Relaxed structures: Fm-3m RbCl(100) on Pcca BiGaO3(100)

5 cells of RbCl(100) on 2 of BiGaO3(100), with [031] along [001]; the film is strained by −0.7% and −4.7% in the plane and +0.7% along its normal. The learned potential PET-MAD placed the film on the substrate, for up to three pairs of terminations. DFT then relaxed up to 6 Å on each side of the interface, with the rest of the substrate held and the rest of the film rigid, and the same atoms of each slab alone.

The interface (28 Bi, 30 Cl, 28 Ga, 84 O and 30 Rb atoms), relaxed in r2SCAN+rVV10:
200
Lattice="0 9.8779 0 -10.2863 0 0 0 0 50.4" pbc="T T F"
O -6.607 4.163 6.602
O -1.464 4.163 6.602
O -7.17 6.975 6.709
O -2.027 6.975 6.709
O -8.633 9.649 6.724
O -3.49 9.649 6.724
Bi -5.5 5.827 7.054
Bi -0.357 5.827 7.054
Bi -10.026 1.045 7.487
Bi -4.883 1.045 7.487
Ga -7.618 8.46 7.625
Ga -2.475 8.46 7.625
Ga -7.536 3.908 8.128
Ga -2.393 3.908 8.128
O -6.074 9.347 8.237
O -0.931 9.347 8.237
O -9.313 4.083 8.305
O -4.17 4.083 8.305
O -6.884 2.423 9
O -1.741 2.423 9
O -6.596 5.306 9.207
O -1.452 5.306 9.207
O -8.332 7.8 9.231
O -3.189 7.8 9.231
O -9.204 0.722 9.482
O -4.06 0.722 9.482
Bi -10.248 8.764 10.219
Bi -5.105 8.764 10.219
Ga -7.69 1.407 10.315
Ga -2.547 1.407 10.315
Bi -10.244 3.749 10.28
Bi -5.101 3.749 10.28
Ga -7.721 6.405 10.286
Ga -2.578 6.405 10.286
O -9.201 5.54 10.971
O -4.058 5.54 10.971
O -6.373 0.478 11.163
O -1.23 0.478 11.163
O -8.448 2.521 11.612
O -3.305 2.521 11.612
O -6.964 7.296 11.732
O -1.821 7.296 11.732
O -6.33 4.435 12.137
O -1.187 4.435 12.137
O -9.099 9.374 12.137
O -3.956 9.374 12.137
Bi -5.143 1.125 12.978
Bi 0 1.125 12.978
Ga -7.715 3.549 12.978
Ga -2.572 3.549 12.978
Bi -5.143 6.064 12.978
Bi 0 6.064 12.978
Ga -7.715 8.488 12.978
Ga -2.572 8.488 12.978
O -9.099 4.435 13.819
O -3.956 4.435 13.819
O -6.33 9.374 13.819
O -1.187 9.374 13.819
O -6.997 2.47 14.331
O -1.854 2.47 14.331
O -8.432 7.408 14.331
O -3.289 7.408 14.331
O -9.099 0.504 14.843
O -3.956 0.504 14.843
O -6.33 5.443 14.843
O -1.187 5.443 14.843
Ga -7.715 1.39 15.684
Ga -2.572 1.39 15.684
Bi -5.143 3.814 15.684
Bi 0 3.814 15.684
Ga -7.715 6.329 15.684
Ga -2.572 6.329 15.684
Bi -5.143 8.753 15.684
Bi 0 8.753 15.684
O -6.33 0.504 16.526
O -1.187 0.504 16.526
O -9.099 5.443 16.526
O -3.956 5.443 16.526
O -8.432 2.47 17.038
O -3.289 2.47 17.038
O -6.997 7.408 17.038
O -1.854 7.408 17.038
O -6.33 4.435 17.55
O -1.187 4.435 17.55
O -9.099 9.374 17.55
O -3.956 9.374 17.55
Bi -5.143 1.125 18.391
Bi 0 1.125 18.391
Ga -7.715 3.549 18.391
Ga -2.572 3.549 18.391
Bi -5.143 6.064 18.391
Bi 0 6.064 18.391
Ga -7.715 8.488 18.391
Ga -2.572 8.488 18.391
O -9.099 4.435 19.232
O -3.956 4.435 19.232
O -6.33 9.374 19.232
O -1.187 9.374 19.232
O -8.487 7.301 19.615
O -3.317 7.335 19.678
O -6.998 2.533 19.782
O -1.859 2.541 19.789
O -9.047 0.478 20.214
O -3.906 0.491 20.204
O -6.228 5.522 20.362
O -1.095 5.543 20.375
Ga -7.726 6.367 21.02
Ga -7.755 1.431 21.084
Ga -2.615 1.43 21.089
Bi -5.179 3.774 21.093
Bi -0.079 3.794 21.115
Ga -2.565 6.391 21.096
Bi -5.144 8.755 21.103
Bi -0.035 8.769 21.13
O -6.237 0.7 21.893
O -1.105 0.702 21.895
O -7.088 7.776 22.031
O -8.839 5.301 22.095
O -3.705 5.28 22.104
O -1.899 7.715 22.202
O -8.554 2.412 22.436
O -3.4 2.422 22.435
O -4.067 9.424 23.043
O -6.175 4.111 23.065
O -1.024 4.149 23.083
O -9.272 9.428 23.075
Ga -7.968 3.971 23.234
Ga -2.805 3.971 23.274
Ga -7.761 8.47 23.605
Bi -5.348 1.008 23.824
Bi -0.247 1.062 23.843
Ga -2.661 8.401 23.772
Bi -5.006 5.815 24.377
Bi -9.983 5.979 24.419
O -8.204 7.01 24.575
O -6.586 9.433 24.578
O -3.247 6.951 24.676
O -1.505 9.504 24.653
O -3.79 4.189 24.782
O -8.875 4.27 24.777
Cl -5.878 5.153 27.052
Rb -7.034 8.077 27.069
Cl -10.098 6.764 27.178
Cl -8.113 1.031 27.324
Rb -4.76 2.185 27.307
Cl -1.642 2.972 27.346
Rb -2.821 5.957 27.287
Cl -4.006 9.018 27.442
Rb -0.928 9.782 27.419
Rb -8.876 3.921 27.492
Rb -8.009 1.008 30.582
Cl -4.919 2.071 30.574
Rb -1.792 2.99 30.599
Rb -5.922 5.026 30.6
Cl -2.856 5.965 30.603
Rb -10.076 6.929 30.617
Cl -7.034 7.921 30.555
Rb -3.953 8.938 30.625
Cl -8.98 4 30.708
Cl -0.827 9.877 30.671
Rb -0.81 0.034 33.905
Cl -8.01 1.022 33.905
Rb -4.925 2.01 33.905
Cl -1.839 2.998 33.905
Rb -9.039 3.986 33.905
Cl -5.953 4.973 33.905
Rb -2.867 5.961 33.905
Cl -10.068 6.949 33.905
Rb -6.982 7.937 33.905
Cl -3.896 8.925 33.905
Cl -0.81 0.034 37.204
Rb -8.01 1.022 37.204
Cl -4.925 2.01 37.204
Rb -1.839 2.998 37.204
Cl -9.039 3.986 37.204
Rb -5.953 4.973 37.204
Cl -2.867 5.961 37.204
Rb -10.068 6.949 37.204
Cl -6.982 7.937 37.204
Rb -3.896 8.925 37.204
Rb -0.821 0.039 40.504
Cl -8.017 1.029 40.516
Rb -4.935 2.014 40.504
Cl -1.845 3.004 40.516
Rb -9.05 3.99 40.504
Cl -5.96 4.98 40.516
Rb -2.878 5.965 40.504
Cl -10.074 6.955 40.516
Rb -6.993 7.941 40.504
Cl -3.902 8.931 40.516
Cl -0.812 0.035 43.785
Rb -8.014 1.022 43.782
Cl -4.926 2.011 43.785
Rb -1.842 2.998 43.782
Cl -9.041 3.987 43.785
Rb -5.956 4.973 43.782
Cl -2.869 5.962 43.785
Rb -10.071 6.949 43.782
Cl -6.984 7.938 43.785
Rb -3.899 8.924 43.782

The strained slab of Fm-3m RbCl(100) alone (30 Cl and 30 Rb atoms), relaxed in r2SCAN+rVV10:
60
Lattice="0 9.8779 0 -10.2863 0 0 0 0 30.24" pbc="T T F"
Rb -0.813 0.029 6.887
Cl -8.014 1.02 6.897
Rb -4.925 2 6.895
Cl -1.842 2.991 6.893
Rb -9.038 3.983 6.897
Cl -5.956 4.974 6.9
Rb -2.873 5.953 6.922
Cl -10.069 6.947 6.895
Rb -6.985 7.934 6.902
Cl -3.901 8.918 6.906
Cl -0.814 0.027 10.16
Rb -8.014 1.016 10.169
Cl -4.929 2.007 10.162
Rb -1.843 2.99 10.167
Cl -9.049 3.978 10.165
Rb -5.958 4.97 10.174
Cl -2.868 5.96 10.172
Rb -10.064 6.945 10.173
Cl -6.984 7.935 10.164
Rb -3.9 8.919 10.179
Rb -0.815 0.019 13.474
Cl -8.015 1.007 13.474
Rb -4.929 1.995 13.474
Cl -1.843 2.982 13.474
Rb -9.043 3.97 13.474
Cl -5.958 4.958 13.474
Rb -2.872 5.946 13.474
Cl -10.072 6.934 13.474
Rb -6.986 7.921 13.474
Cl -3.9 8.909 13.474
Cl -0.815 0.019 16.773
Rb -8.015 1.007 16.773
Cl -4.929 1.995 16.773
Rb -1.843 2.982 16.773
Cl -9.043 3.97 16.773
Rb -5.958 4.958 16.773
Cl -2.872 5.946 16.773
Rb -10.072 6.934 16.773
Cl -6.986 7.921 16.773
Rb -3.9 8.909 16.773
Rb -0.825 0.023 20.073
Cl -8.021 1.013 20.085
Rb -4.94 1.999 20.073
Cl -1.85 2.989 20.085
Rb -9.054 3.975 20.073
Cl -5.964 4.965 20.085
Rb -2.882 5.95 20.073
Cl -10.079 6.94 20.085
Rb -6.997 7.926 20.073
Cl -3.907 8.916 20.085
Cl -0.816 0.02 23.353
Rb -8.018 1.007 23.351
Cl -4.931 1.996 23.353
Rb -1.846 2.982 23.351
Cl -9.045 3.971 23.353
Rb -5.961 4.958 23.351
Cl -2.874 5.947 23.353
Rb -10.075 6.934 23.351
Cl -6.988 7.923 23.353
Rb -3.903 8.909 23.351
